Relaxed crystal structures

V2O4F (Cc), relaxed in r2SCAN+U:
{"group": "Cc", "cell": {"a": 6.966, "b": 8.7, "c": 7.202, "beta": 114.46}, "sites": [["V", "4a", 0, 0.0245, 0], ["V", "4a", 0.004, 0.3373, 0.728], ["O", "4a", 0.0051, 0.0544, 0.2252], ["O", "4a", 0.2085, 0.4473, 0.8687], ["O", "4a", 0.3005, 0.0581, 0.0699], ["O", "4a", 0.4285, 0.2789, 0.3713], ["F", "4a", 0.0853, 0.2072, 0.5765]]}

V2O3F3 (P1), relaxed in r2SCAN+U:
{"group": "P1", "cell": {"a": 5.11, "b": 5.175, "c": 5.269, "alpha": 60.15, "beta": 88.24, "gamma": 59.7}, "sites": [["V", "1a", 0, 0, 0], ["V", "1a", 0.4961, 0.9881, 0.5217], ["O", "1a", 0.146, 0.0537, 0.2204], ["O", "1a", 0.2335, 0.064, 0.7147], ["O", "1a", 0.7937, 0.9183, 0.7086], ["F", "1a", 0.3146, 0.4781, 0.2035], ["F", "1a", 0.6366, 0.4939, 0.7181], ["F", "1a", 0.7194, 0.8965, 0.2228]]}
